Relaxed point defects in ZnAlAsS (Pmn21)

Each is one defect in a periodic cell, named by the atoms that it adds and removes. Nearby atoms may have rearranged, and its site needn't be the most stable one. Unless it was free, the lattice is the bulk crystal's, which may come from another functional.

One interstitial As atom (Al12As13S12Zn12, charge +2, atomic moments summing to 0.6 μB), loosely relaxed in r2SCAN+rVV10:
49
Lattice="0 7.7719 -5.5071 0 7.7719 5.5071 11.7666 0 0" pbc="T T T"
S 9.804 8.601 -4.077
S 1.952 8.666 -4.047
S 5.843 8.747 -3.948
Al 9.856 10.48 -2.817
Al 1.998 10.606 -2.805
Al 5.848 10.712 -2.783
Zn 2.012 6.789 -2.635
Zn 5.906 6.791 -2.633
Zn 9.834 6.768 -2.591
As 7.864 10.74 -1.463
As 0.038 2.799 -1.439
As 3.978 2.831 -1.351
As 0.038 10.583 -1.371
As 3.923 10.657 -1.361
As 7.888 2.925 -1.349
S 0.046 6.815 -1.294
S 3.957 6.844 -1.286
S 7.876 6.889 -1.276
Al 0.195 4.842 -0.147
Al 3.988 4.888 -0.086
Al 7.83 4.976 -0.031
Zn 7.768 8.858 0.007
Al 3.959 12.658 -0.016
Al 7.863 12.694 -0.011
Zn 0.001 0.975 0.114
Zn 3.936 0.975 0.147
Zn 0.115 8.676 0.11
Zn 3.961 8.754 0.083
Al 0.142 12.561 0.088
Zn 7.759 1.138 0.25
As 9.958 4.702 1.211
As 2.05 4.835 1.342
S 9.77 8.857 1.346
As 5.902 4.951 1.378
As 5.917 12.675 1.398
As 9.854 12.732 1.361
S 2.019 8.662 1.458
S 5.907 8.742 1.461
As 2.069 12.624 1.467
Al 2.047 10.572 2.736
Al 5.908 10.664 2.739
Al 9.825 10.744 2.709
Zn 2.07 6.727 2.764
Zn 5.652 6.833 2.814
Zn 8.899 7.596 2.92
As 10.106 5.54 3.469
S 0.21 6.715 4.236
S 3.842 6.835 4.271
S 7.389 6.97 4.438

One interstitial As atom (Al12As13S12Zn12, charge -2, atomic moments summing to 0.6 μB), relaxed in r2SCAN+rVV10:
49
Lattice="0 7.7719 -5.5071 0 7.7719 5.5071 11.7666 0 0" pbc="T T T"
S 10.324 8.754 -4.323
S 1.923 8.733 -4.056
S 5.019 8.717 -3.818
As 7.57 8.655 -3.502
Al 9.626 10.387 -2.82
Al 1.937 10.637 -2.754
Zn 9.595 7.07 -2.695
Al 5.949 10.496 -2.697
Zn 1.919 6.832 -2.616
Zn 5.949 6.869 -2.532
As 0.072 2.968 -1.564
As 3.926 2.943 -1.52
As 7.897 2.92 -1.507
As 11.685 10.647 -1.405
S 11.71 6.86 -1.275
As 3.913 10.725 -1.319
S 3.887 6.811 -1.205
As 7.844 10.807 -1.153
S 7.828 6.726 -0.985
Zn 0.303 1.039 -0.208
Zn 8.261 0.98 -0.195
Zn 3.724 1.032 -0.134
Al 11.741 4.885 -0.087
Al 11.748 12.713 -0.106
Al 3.942 4.854 -0.023
Al 3.954 12.756 -0.03
Al 7.86 4.762 0.085
Zn 0.028 8.779 0.084
Zn 3.919 8.785 0.084
Zn 7.865 8.788 0.145
Al 7.882 12.829 0.079
As 1.949 4.827 1.313
As 1.957 12.806 1.29
As 5.869 4.744 1.427
As 9.85 4.722 1.404
S 1.977 8.722 1.448
As 5.884 12.798 1.422
As 9.868 12.862 1.405
S 5.869 8.7 1.474
S 9.854 8.719 1.471
Al 2.005 10.755 2.55
Al 5.921 10.686 2.635
Al 9.838 10.745 2.596
Zn 2.012 6.734 2.737
Zn 9.855 6.709 2.729
Zn 5.929 6.729 2.779
S 0.072 6.822 4.068
S 3.94 6.841 4.112
S 7.917 6.806 4.081

One interstitial Al atom (Al13As12S12Zn12, charge +3), loosely relaxed in r2SCAN+rVV10:
49
Lattice="0 7.7719 -5.5071 0 7.7719 5.5071 11.7666 0 0" pbc="T T T"
S 1.993 8.696 -4.053
S 5.85 8.695 -4.053
S 9.803 8.786 -4.125
Al 1.987 10.646 -2.825
Al 5.856 10.645 -2.825
Zn 1.997 6.786 -2.663
Zn 5.848 6.786 -2.664
Zn 9.807 6.658 -2.588
Al 9.804 10.657 -2.621
As 0.008 2.902 -1.437
As 3.921 2.853 -1.367
As 7.836 2.899 -1.436
As 0.054 10.644 -1.383
As 3.921 10.644 -1.402
As 7.787 10.644 -1.382
S 3.923 6.848 -1.311
S 0.004 6.886 -1.338
S 7.842 6.886 -1.339
Al 3.923 4.917 -0.086
Al 0.094 5.005 -0.07
Al 7.75 5.005 -0.071
Al 0.04 12.665 -0.062
Al 3.923 12.66 -0.066
Al 7.805 12.665 -0.061
Zn 0.186 0.882 0.04
Zn 7.66 0.882 0.044
Al 9.805 2.839 -0.026
Zn 3.921 0.937 0.077
Zn 0.032 8.764 0.098
Zn 3.921 8.751 0.059
Zn 7.812 8.763 0.096
As 9.805 4.892 1.329
As 9.806 12.715 1.283
As 1.99 4.897 1.351
As 5.855 4.896 1.351
S 1.968 8.682 1.444
S 5.875 8.683 1.443
S 9.805 8.664 1.417
As 1.967 12.683 1.365
As 5.878 12.682 1.366
Al 9.805 10.659 2.532
Al 2.078 10.629 2.606
Al 5.766 10.628 2.608
Zn 2.012 6.779 2.826
Zn 5.832 6.779 2.826
Zn 9.802 6.89 2.93
S 0.019 6.815 4.157
S 3.922 6.828 4.203
S 7.821 6.815 4.16

S in place of one Al atom (Al11As12S13Zn12, charge +1), loosely relaxed in r2SCAN+rVV10:
48
Lattice="0 7.7719 -5.5071 0 7.7719 5.5071 11.7666 0 0" pbc="T T T"
S 2.02 8.69 -4.114
S 5.882 8.681 -4.089
S 9.744 8.694 -4.116
Al 1.952 10.521 -2.757
Al 9.818 10.527 -2.762
Al 5.886 10.616 -2.836
Zn 1.921 6.822 -2.656
Zn 5.875 6.783 -2.665
Zn 9.839 6.826 -2.658
S 11.762 7.176 -1.502
As 3.949 2.864 -1.433
As 7.809 2.866 -1.436
As 3.933 10.641 -1.408
As 7.839 10.644 -1.408
As 0.001 10.724 -1.387
As 11.765 2.758 -1.308
S 3.905 6.859 -1.309
S 7.853 6.861 -1.317
Al 7.832 4.9 -0.151
Al 3.938 4.897 -0.145
Al 3.905 12.673 -0.074
Al 7.86 12.674 -0.072
Zn 3.953 0.96 0.025
Zn 7.811 0.963 0.023
Al 11.765 12.714 -0.046
S 0.009 4.659 0.073
Zn 3.907 8.762 0.105
Zn 7.861 8.762 0.102
Zn 11.762 8.817 0.061
Zn 11.765 0.881 0.202
As 5.886 4.887 1.338
As 5.88 12.704 1.309
As 1.968 4.785 1.39
As 9.805 4.79 1.381
S 5.884 8.701 1.433
As 1.955 12.709 1.357
As 9.809 12.71 1.358
S 1.921 8.744 1.472
S 9.842 8.747 1.476
Al 5.878 10.67 2.624
Al 1.988 10.706 2.701
Al 9.774 10.709 2.704
Zn 1.913 6.813 2.796
Zn 5.885 6.782 2.816
Zn 9.856 6.809 2.796
S 3.894 6.812 4.131
S 7.873 6.811 4.133
S 0.001 6.861 4.184

As in place of one Zn atom (Al12As13S12Zn11, charge +3), loosely relaxed in r2SCAN+rVV10:
48
Lattice="0 7.7719 -5.5071 0 7.7719 5.5071 11.7666 0 0" pbc="T T T"
S 1.884 8.729 -4.104
S 5.88 8.668 -4.053
S 9.856 8.725 -4.082
Al 5.879 10.646 -2.868
Al 1.941 10.731 -2.79
Al 9.813 10.728 -2.79
Zn 5.881 6.736 -2.694
Zn 1.947 6.725 -2.613
Zn 9.795 6.73 -2.613
As 0.008 2.964 -1.489
As 3.948 2.881 -1.383
As 7.831 2.875 -1.381
As 3.929 10.59 -1.439
As 7.825 10.591 -1.435
As 11.761 10.675 -1.395
S 3.916 6.847 -1.349
S 7.835 6.844 -1.339
S 11.758 6.865 -1.311
Al 3.941 4.929 -0.081
Al 7.821 4.921 -0.077
Al 3.932 12.612 -0.083
Al 7.834 12.62 -0.09
Zn 4.032 0.96 0.009
Zn 7.744 0.959 0.021
As 11.76 1.019 0.046
Al -0.001 5.001 0.022
Al 11.763 12.634 0.017
Zn 3.959 8.723 0.072
Zn 7.807 8.725 0.075
Zn 11.759 8.775 0.092
As 1.977 4.934 1.346
As 5.88 4.912 1.336
As 9.787 4.931 1.344
As 5.883 12.627 1.326
S 1.969 8.693 1.412
S 5.881 8.679 1.449
S 9.796 8.697 1.418
As 1.964 12.662 1.375
As 9.789 12.673 1.368
Al 2.085 10.59 2.647
Al 9.697 10.603 2.647
Al 5.891 10.621 2.678
Zn 2.083 6.828 2.801
Zn 5.882 6.772 2.834
Zn 9.689 6.826 2.801
S 3.927 6.808 4.217
S 7.837 6.812 4.211
S 0.002 6.905 4.213

Zn in place of one S atom (Al12As12S11Zn13, charge +4), relaxed in r2SCAN+rVV10:
48
Lattice="0 7.7719 -5.5071 0 7.7719 5.5071 11.7666 0 0" pbc="T T T"
S 1.996 8.697 -4.042
S 5.886 8.678 -4.033
S 9.777 8.671 -4.049
Al 2.041 10.624 -2.782
Al 5.888 10.629 -2.837
Al 9.731 10.6 -2.791
Zn 5.886 6.769 -2.672
Zn 1.992 6.805 -2.642
Zn 9.781 6.784 -2.638
As -0.001 10.64 -1.505
As 3.975 2.843 -1.372
As 7.782 2.826 -1.382
As 11.762 2.899 -1.42
S 0.005 6.784 -1.361
As 3.957 10.641 -1.383
As 7.818 10.632 -1.385
S 3.927 6.816 -1.318
S 7.843 6.801 -1.317
Al 3.98 4.883 -0.088
Al 7.791 4.86 -0.094
Zn 11.764 8.713 -0.133
Al 3.973 12.646 -0.066
Al 7.794 12.631 -0.059
Al 0.008 5.005 0.03
Zn 4.122 8.716 -0.028
Zn 7.603 8.705 -0.049
Zn 3.967 0.998 0.128
Zn 7.803 0.987 0.121
Al 11.763 12.255 0.207
Zn 0.003 1.346 0.436
As 1.993 4.832 1.321
As 9.778 4.799 1.303
As 2.006 12.744 1.328
As 9.757 12.718 1.34
As 5.886 4.898 1.369
As 5.88 12.661 1.373
S 5.878 8.643 1.492
S 1.949 8.723 1.453
S 9.863 8.684 1.487
Zn 2.517 6.72 2.57
Zn 9.231 6.677 2.559
Zn 0.034 8.712 2.722
Al 5.878 10.631 2.662
Al 9.67 10.73 2.717
Al 2.096 10.767 2.717
Zn 5.883 6.735 2.886
S 7.788 6.834 4.269
S 3.981 6.853 4.267

Zn in place of one S atom (Al12As12S11Zn13, charge -2), relaxed in r2SCAN+rVV10:
48
Lattice="0 7.7719 -5.5071 0 7.7719 5.5071 11.7666 0 0" pbc="T T T"
Zn 11.764 8.159 -4.868
S 5.919 8.752 -4.095
S 2.113 8.709 -3.917
S 9.698 8.807 -3.895
Al 5.859 10.701 -2.853
Al 1.959 10.7 -2.808
Al 9.834 10.786 -2.762
Zn 5.889 6.826 -2.709
Zn 9.775 6.769 -2.68
Zn 2.01 6.73 -2.621
As 3.928 2.831 -1.477
As 7.89 2.898 -1.52
As 7.803 10.797 -1.456
As 11.737 2.595 -1.414
As 3.931 10.693 -1.395
As 0.038 10.877 -1.364
S 0.001 6.819 -1.324
S 3.974 6.848 -1.304
S 7.815 6.859 -1.329
Al 11.755 4.761 -0.172
Al 0.287 13.273 -0.239
Al 3.932 4.86 -0.143
Al 7.83 4.882 -0.134
Zn 7.749 8.863 -0.06
Al 7.918 12.783 -0.073
Zn 3.941 0.956 0.047
Zn 7.918 1.037 0.02
Zn 0.028 8.854 -0.006
Al 3.976 12.698 -0.023
Zn 3.839 8.78 0.084
As 1.969 4.841 1.213
As 9.783 4.923 1.242
S 9.698 8.828 1.188
As 9.974 12.775 1.214
As 5.869 4.916 1.279
As 5.958 12.699 1.344
S 1.922 8.596 1.436
S 5.855 8.709 1.388
As 2.013 12.639 1.39
Al 9.877 10.684 2.541
Zn 9.768 6.918 2.615
Al 5.899 10.638 2.637
Al 1.91 10.548 2.651
Zn 5.854 6.786 2.82
Zn 1.712 6.344 3.093
Zn 11.532 7.559 3.932
S 7.795 6.903 4.128
S 3.952 6.809 4.182

Zn in place of one S atom (Al12As12S11Zn13, charge -4), loosely relaxed in r2SCAN+rVV10:
48
Lattice="0 7.7719 -5.5071 0 7.7719 5.5071 11.7666 0 0" pbc="T T T"
Zn 11.745 7.946 -4.917
S 5.878 8.726 -4.041
S 2.091 8.71 -3.908
S 9.67 8.73 -3.909
Al 1.91 10.7 -2.805
Al 5.885 10.692 -2.825
Al 9.858 10.719 -2.801
Zn 1.987 6.685 -2.662
Zn 9.78 6.695 -2.666
Zn 5.882 6.779 -2.674
As 3.895 2.82 -1.456
As 7.863 2.846 -1.456
As 11.752 2.643 -1.373
As 3.931 10.738 -1.437
As 7.839 10.743 -1.432
S 3.961 6.823 -1.298
S 7.81 6.84 -1.302
S 11.763 6.886 -1.325
As 0.004 10.79 -1.345
Al 0.01 13.335 -0.5
Al 11.749 4.827 -0.235
Al 3.909 4.845 -0.107
Al 7.86 4.863 -0.109
Zn 0 8.831 0.036
Zn 3.886 8.831 0.022
Zn 7.886 8.835 0.03
Al 3.889 12.69 0.013
Al 7.884 12.718 -0.004
Zn 3.884 0.95 0.069
Zn 7.867 0.988 0.08
As 1.945 4.874 1.238
As 5.885 4.9 1.289
As 9.811 4.899 1.254
S 2.013 8.688 1.341
As 1.862 12.637 1.307
As 9.91 12.658 1.288
S 5.886 8.701 1.395
S 9.758 8.696 1.355
As 5.891 12.65 1.374
Al 1.889 10.586 2.621
Al 9.867 10.612 2.616
Al 5.88 10.604 2.689
Zn 5.886 6.772 2.833
Zn 1.773 6.355 3.169
Zn 10.021 6.416 3.163
Zn 0.046 7.842 3.749
S 4 6.801 4.212
S 7.776 6.849 4.213

Zn in place of one S atom (Al12As12S11Zn13, charge +3, atomic moments summing to 0.5 μB), loosely relaxed in r2SCAN+rVV10:
48
Lattice="0 7.7719 -5.5071 0 7.7719 5.5071 11.7666 0 0" pbc="T T T"
S 1.982 8.706 -4.069
S 5.885 8.69 -4.057
S 9.787 8.692 -4.072
Al 2.018 10.631 -2.8
Al 5.885 10.628 -2.831
Al 9.749 10.618 -2.803
Zn 5.888 6.782 -2.676
Zn 1.973 6.819 -2.642
Zn 9.799 6.808 -2.64
As 0.002 2.899 -1.493
As 11.765 10.608 -1.487
As 3.945 2.87 -1.397
As 7.815 2.86 -1.403
As 3.942 10.632 -1.39
As 7.827 10.627 -1.389
S 0.004 6.801 -1.332
S 3.924 6.834 -1.318
S 7.848 6.828 -1.316
Al 3.964 4.901 -0.081
Al 7.804 4.889 -0.086
Al 3.964 12.659 -0.086
Al 7.806 12.651 -0.083
Al 0.004 4.936 -0.021
Zn 0.007 8.721 -0.026
Zn 4.03 8.724 0.033
Zn 7.732 8.719 0.032
Zn 3.956 1.003 0.095
Zn 7.811 0.996 0.091
Al 0.001 12.301 0.157
Zn 0.001 1.263 0.302
As 9.791 4.831 1.313
As 1.976 4.853 1.326
As 9.766 12.74 1.327
As 2.003 12.754 1.321
As 5.885 4.898 1.363
S 1.922 8.736 1.448
As 5.884 12.679 1.35
S 5.883 8.686 1.465
S 9.863 8.715 1.461
Zn 9.432 6.723 2.647
Zn 2.316 6.746 2.668
Al 2.052 10.73 2.668
Al 5.88 10.655 2.668
Al 9.715 10.714 2.672
Zn 5.883 6.774 2.836
Zn 0.012 8.216 3.111
S 7.803 6.847 4.226
S 3.968 6.857 4.228

Zn in place of one S atom (Al12As12S11Zn13, charge -1, atomic moments summing to 0.5 μB), relaxed in r2SCAN+rVV10:
48
Lattice="0 7.7719 -5.5071 0 7.7719 5.5071 11.7666 0 0" pbc="T T T"
Zn 11.761 8.119 -4.851
S 5.884 8.738 -4.096
S 2.064 8.74 -3.908
S 9.707 8.762 -3.901
Al 5.878 10.699 -2.874
Al 1.949 10.738 -2.78
Al 9.818 10.758 -2.773
Zn 5.884 6.818 -2.712
Zn 2.01 6.76 -2.611
Zn 9.758 6.772 -2.615
As 3.92 2.848 -1.479
As 7.86 2.858 -1.48
As 0.002 2.511 -1.407
As 3.95 10.732 -1.434
As 7.807 10.743 -1.441
As 0.004 10.947 -1.359
S 0.001 6.799 -1.309
S 3.975 6.852 -1.311
S 7.793 6.856 -1.314
Al 11.765 4.722 -0.156
Al 3.944 4.871 -0.14
Al 7.825 4.878 -0.137
Al 3.922 12.722 -0.056
Al 7.858 12.738 -0.066
Zn 3.905 0.981 0.047
Zn 7.873 0.996 0.049
Zn 3.971 8.818 -0.001
Zn 7.789 8.827 -0.01
Zn 0.011 8.883 -0.038
Al 0.021 13.199 -0.005
As 1.978 4.859 1.222
As 9.79 4.882 1.23
S 9.755 8.764 1.243
As 5.883 4.925 1.283
S 2.01 8.736 1.269
As 5.895 12.699 1.334
S 5.883 8.701 1.403
As 1.965 12.68 1.378
As 9.817 12.701 1.365
Zn 9.843 6.827 2.644
Al 1.924 10.582 2.635
Al 5.889 10.64 2.636
Al 9.854 10.599 2.624
Zn 1.897 6.777 2.666
Zn 5.877 6.779 2.837
Zn 11.752 7.472 3.91
S 7.851 6.866 4.142
S 3.911 6.845 4.151

Zn in place of one S atom (Al12As12S11Zn13, charge -3, atomic moments summing to 0.4 μB), loosely relaxed in r2SCAN+rVV10:
48
Lattice="0 7.7719 -5.5071 0 7.7719 5.5071 11.7666 0 0" pbc="T T T"
Zn 11.76 7.995 -4.787
S 5.883 8.719 -4.063
S 2.103 8.716 -3.881
S 9.671 8.737 -3.877
Al 1.935 10.71 -2.785
Al 5.879 10.672 -2.829
Al 9.837 10.729 -2.779
Zn 9.77 6.692 -2.652
Zn 5.883 6.784 -2.681
Zn 1.999 6.682 -2.644
As 3.891 2.817 -1.471
As 7.879 2.842 -1.473
As 11.757 2.573 -1.407
As 3.939 10.713 -1.412
As 7.824 10.734 -1.422
As 0.007 10.855 -1.353
S -0.001 6.825 -1.317
S 3.963 6.812 -1.296
S 7.807 6.827 -1.302
Al 0.045 13.344 -0.403
Al 11.757 4.757 -0.188
Al 3.911 4.832 -0.111
Al 7.851 4.85 -0.111
Zn 0.007 8.84 -0.002
Zn 3.893 8.795 0.034
Zn 7.859 8.816 0.019
Al 3.918 12.688 -0.001
Al 7.866 12.717 -0.017
Zn 3.887 0.946 0.059
Zn 7.885 0.982 0.067
As 1.956 4.872 1.257
As 5.88 4.879 1.287
As 9.802 4.894 1.264
S 1.992 8.655 1.347
S 9.764 8.695 1.317
As 1.887 12.651 1.295
As 9.906 12.681 1.266
S 5.882 8.683 1.398
As 5.898 12.649 1.382
Al 1.894 10.58 2.602
Al 9.872 10.61 2.586
Al 5.885 10.595 2.681
Zn 5.882 6.753 2.822
Zn 1.811 6.549 3.045
Zn 9.929 6.635 2.989
Zn 11.755 7.744 3.92
S 3.998 6.797 4.199
S 7.768 6.841 4.197

Zn in place of one As atom (Al12As11S12Zn13, charge -1), relaxed in r2SCAN+rVV10:
48
Lattice="0 7.7719 -5.5071 0 7.7719 5.5071 11.7666 0 0" pbc="T T T"
S 2.043 8.58 -4.204
S 5.949 8.695 -4.102
S 9.945 8.908 -3.867
Al 2.006 10.542 -2.973
Zn 1.864 6.627 -2.869
Al 5.974 10.634 -2.847
Zn 5.869 6.777 -2.708
Zn 9.834 6.884 -2.656
Al 10.076 10.98 -2.498
As 3.889 2.851 -1.465
As 3.983 10.562 -1.507
As 11.755 2.837 -1.439
As 7.839 2.864 -1.407
S 3.864 6.779 -1.435
As 7.912 10.692 -1.401
S 0.03 6.775 -1.344
S 7.824 6.846 -1.327
Zn 0.394 10.442 -1.267
Al 11.362 12.57 -0.333
Al 0.034 4.867 -0.105
Al 3.945 4.889 -0.132
Al 7.874 4.898 -0.079
Al 3.849 12.557 -0.14
Zn 3.989 0.928 -0.011
Zn 3.853 8.692 0.01
Al 7.747 12.675 -0.021
Zn 11.761 0.992 0.106
Zn 7.808 8.777 0.061
Zn 7.99 1.043 0.169
Zn 11.675 8.719 0.155
As 1.746 12.46 1.073
As 2.013 4.854 1.276
As 5.906 4.894 1.308
As 9.845 4.943 1.32
As 5.766 12.635 1.344
S 5.844 8.675 1.407
As 9.695 12.742 1.397
S 1.997 8.559 1.486
S 9.696 8.69 1.489
Al 1.918 10.556 2.603
Al 5.868 10.605 2.676
Al 9.786 10.663 2.67
Zn 5.916 6.767 2.821
Zn 9.767 6.802 2.838
Zn 1.94 6.669 2.861
S 3.948 6.751 4.165
S 11.711 6.866 4.186
S 7.84 6.858 4.255

Zn in place of one As atom (Al12As11S12Zn13, charge -3), relaxed in r2SCAN+rVV10:
48
Lattice="0 7.7719 -5.5071 0 7.7719 5.5071 11.7666 0 0" pbc="T T T"
S 2.008 8.686 -4.128
S 5.885 8.72 -4.098
S 9.76 8.687 -4.126
Al 1.788 10.625 -2.774
Al 9.978 10.632 -2.783
Al 5.884 10.655 -2.788
Zn 1.95 6.826 -2.658
Zn 5.882 6.801 -2.711
Zn 9.83 6.822 -2.659
As 3.894 10.643 -1.472
As 7.874 10.658 -1.472
As 0.001 2.867 -1.422
As 3.922 2.883 -1.424
As 7.847 2.884 -1.423
Zn 11.763 10.605 -1.373
S 0.009 6.842 -1.293
S 3.955 6.879 -1.317
S 7.813 6.879 -1.322
Al 0.007 12.553 -0.18
Al 0.004 4.908 -0.1
Al 3.908 4.923 -0.091
Al 7.859 4.926 -0.094
Al 3.891 12.615 -0.063
Al 7.883 12.62 -0.057
Zn 3.915 0.96 0.037
Zn 7.855 0.961 0.038
Zn 0.002 0.99 0.091
Zn 3.892 8.811 0.077
Zn 7.869 8.816 0.068
Zn 11.752 8.9 0.101
As 1.974 4.882 1.307
As 5.885 4.882 1.301
As 9.795 4.888 1.299
As 5.885 12.661 1.325
S 5.883 8.711 1.439
As 1.945 12.716 1.366
As 9.833 12.717 1.363
S 2.028 8.657 1.525
S 9.733 8.657 1.527
Al 1.955 10.656 2.653
Al 5.885 10.651 2.687
Al 9.815 10.659 2.652
Zn 1.935 6.726 2.849
Zn 5.886 6.75 2.798
Zn 9.827 6.723 2.853
S 3.952 6.786 4.185
S 7.82 6.785 4.186
S 0 6.871 4.213

Zn in place of one As atom (Al12As11S12Zn13, charge -2, atomic moments summing to 0.4 μB), relaxed in r2SCAN+rVV10:
48
Lattice="0 7.7719 -5.5071 0 7.7719 5.5071 11.7666 0 0" pbc="T T T"
S 1.995 8.631 -4.161
S 5.891 8.71 -4.079
S 9.798 8.72 -4.088
Al 1.715 10.546 -2.888
Al 10.068 10.717 -2.86
Al 5.893 10.645 -2.775
Zn 1.96 6.775 -2.679
Zn 5.867 6.773 -2.713
Zn 9.807 6.848 -2.625
As 3.829 10.626 -1.496
As 7.95 10.668 -1.481
As 0.002 2.875 -1.421
As 3.922 2.88 -1.419
As 7.844 2.878 -1.419
S 3.936 6.845 -1.313
S 0.021 6.852 -1.313
S 7.797 6.87 -1.313
Zn 0.023 10.625 -1.264
Al 0.012 4.924 -0.116
Al 3.914 4.901 -0.065
Al 7.839 4.913 -0.089
Al 3.868 12.603 -0.082
Al 7.864 12.638 -0.065
Al 11.665 12.634 -0.116
Zn 3.945 0.961 0.034
Zn 7.863 0.984 0.072
Zn 11.755 0.983 0.063
Zn 0.098 8.83 0.129
Zn 3.898 8.796 0.061
Zn 7.884 8.817 0.06
As 1.955 4.867 1.322
As 5.887 4.885 1.334
As 9.805 4.945 1.277
As 5.86 12.643 1.306
As 1.911 12.679 1.331
S 5.893 8.718 1.42
As 9.771 12.742 1.41
S 2.053 8.633 1.546
S 9.781 8.688 1.484
Al 1.956 10.644 2.659
Al 5.883 10.645 2.683
Al 9.813 10.659 2.664
Zn 5.899 6.78 2.804
Zn 9.807 6.776 2.837
Zn 1.949 6.708 2.872
S 3.954 6.786 4.188
S 7.834 6.82 4.2
S 11.745 6.871 4.198

Al in place of one S atom (Al13As12S11Zn12, charge +1), relaxed in r2SCAN+rVV10:
48
Lattice="0 7.7719 -5.5071 0 7.7719 5.5071 11.7666 0 0" pbc="T T T"
S 9.876 8.587 -4.182
S 5.871 8.721 -4.068
S 2.06 8.836 -4.019
Al 9.781 10.507 -2.904
Al 5.913 10.66 -2.832
Zn 9.809 6.74 -2.688
Zn 1.914 6.844 -2.737
Zn 5.861 6.811 -2.662
Al 1.975 10.736 -2.731
As 3.812 3 -1.481
As 11.759 2.982 -1.497
As 11.709 10.416 -1.46
As 7.775 2.811 -1.369
As 7.865 10.568 -1.406
As 3.964 10.735 -1.411
S 7.843 6.828 -1.325
S 11.755 6.812 -1.336
S 3.862 6.875 -1.339
Al 11.271 12.364 -0.188
Al 7.828 4.878 -0.096
Al 7.715 12.595 -0.054
Al 3.886 12.778 -0.123
Zn 3.945 1.108 0.028
Al 11.744 4.929 -0.049
Al 3.886 4.968 -0.042
Zn 3.973 8.814 0.009
Zn 7.825 0.911 0.085
Zn 0.188 1.271 0.13
Zn 11.673 8.641 0.149
Zn 7.914 8.699 0.139
As 1.716 12.905 1.026
As 9.782 4.804 1.33
As 5.88 4.907 1.319
S 1.987 8.856 1.331
As 1.909 5.018 1.442
S 5.892 8.726 1.425
As 5.772 12.692 1.368
As 9.593 12.537 1.459
S 9.838 8.491 1.606
Al 1.891 10.819 2.526
Zn 2.356 7.06 2.714
Al 9.719 10.486 2.738
Al 5.837 10.661 2.693
Zn 6.044 6.796 2.772
Zn 9.954 6.347 3.171
S 7.886 6.758 4.229
S 4.141 6.951 4.173
Al 0.512 6.751 4.412

Al in place of one S atom (Al13As12S11Zn12, charge +3), relaxed in r2SCAN+rVV10:
48
Lattice="0 7.7719 -5.5071 0 7.7719 5.5071 11.7666 0 0" pbc="T T T"
S 1.973 8.684 -4.052
S 9.788 8.679 -4.052
S 5.879 8.729 -4.045
Al 2.031 10.571 -2.768
Al 9.723 10.567 -2.769
Al 5.881 10.663 -2.818
Zn 1.974 6.79 -2.63
Zn 5.881 6.832 -2.649
Zn 9.786 6.787 -2.629
As 0 2.854 -1.462
As 3.918 2.917 -1.374
As 7.849 2.913 -1.365
As 11.759 10.634 -1.42
As 3.952 10.684 -1.377
As 7.805 10.676 -1.371
S 3.913 6.894 -1.282
S 7.847 6.888 -1.281
S 11.764 6.875 -1.305
Al 11.763 4.901 -0.182
Al 4.009 4.958 -0.095
Al 7.754 4.957 -0.09
Al 3.954 12.697 -0.044
Al 7.814 12.695 -0.043
Zn 3.95 1.045 0.108
Zn 7.81 1.036 0.111
Zn 3.979 8.802 0.094
Zn 7.799 8.791 0.103
Al 11.761 12.635 0.068
Zn 0.002 8.707 0.151
Zn 11.764 1.334 0.34
As 9.828 4.845 1.342
As 1.931 4.854 1.346
As 5.879 4.957 1.407
S 9.804 8.74 1.442
S 1.972 8.75 1.432
As 1.992 12.718 1.354
As 5.883 12.723 1.384
As 9.771 12.71 1.362
S 5.887 8.753 1.489
Zn 2.339 6.858 2.669
Zn 9.498 6.852 2.711
Al 1.999 10.688 2.698
Al 5.885 10.704 2.718
Al 9.766 10.681 2.703
Zn 5.895 6.861 2.862
Al 11.762 5.335 2.991
S 3.967 6.886 4.247
S 7.818 6.881 4.244

Al in place of one S atom (Al13As12S11Zn12, charge +5), relaxed in r2SCAN+rVV10:
48
Lattice="0 7.7719 -5.5071 0 7.7719 5.5071 11.7666 0 0" pbc="T T T"
S 1.978 8.698 -4.058
S 9.789 8.686 -4.059
S 5.884 8.744 -4.043
Al 2.123 10.549 -2.763
Al 9.635 10.533 -2.764
Al 5.88 10.681 -2.846
Zn 5.88 6.872 -2.65
Zn 1.99 6.834 -2.618
Zn 9.775 6.828 -2.607
As 0.003 2.851 -1.471
As 11.763 10.608 -1.421
As 3.994 10.701 -1.359
As 7.766 10.699 -1.358
As 3.945 2.915 -1.337
As 7.822 2.914 -1.341
S 0.002 6.913 -1.327
S 3.92 6.923 -1.284
S 7.84 6.924 -1.283
Al 0.005 4.925 -0.249
Al 7.644 4.983 -0.155
Al 4.102 4.983 -0.148
Al 3.983 12.713 -0.054
Al 7.788 12.709 -0.049
Zn 3.963 1.045 0.133
Zn 7.802 1.041 0.128
Zn 4.008 8.814 0.09
Zn 7.759 8.814 0.095
Zn 0.011 8.566 0.269
Zn 0 1.391 0.375
Al 11.764 12.313 0.363
As 1.957 4.886 1.333
As 9.793 4.861 1.307
As 5.877 5.014 1.448
S 1.999 8.797 1.421
S 9.779 8.781 1.419
As 2.047 12.75 1.386
As 9.718 12.744 1.396
As 5.882 12.755 1.401
S 5.885 8.771 1.501
Zn 2.484 6.909 2.584
Zn 9.328 6.889 2.593
Al 11.744 4.807 2.683
Al 2.039 10.708 2.734
Al 5.882 10.728 2.698
Al 9.735 10.695 2.732
Zn 5.9 6.919 2.906
S 3.972 6.91 4.263
S 7.823 6.902 4.261
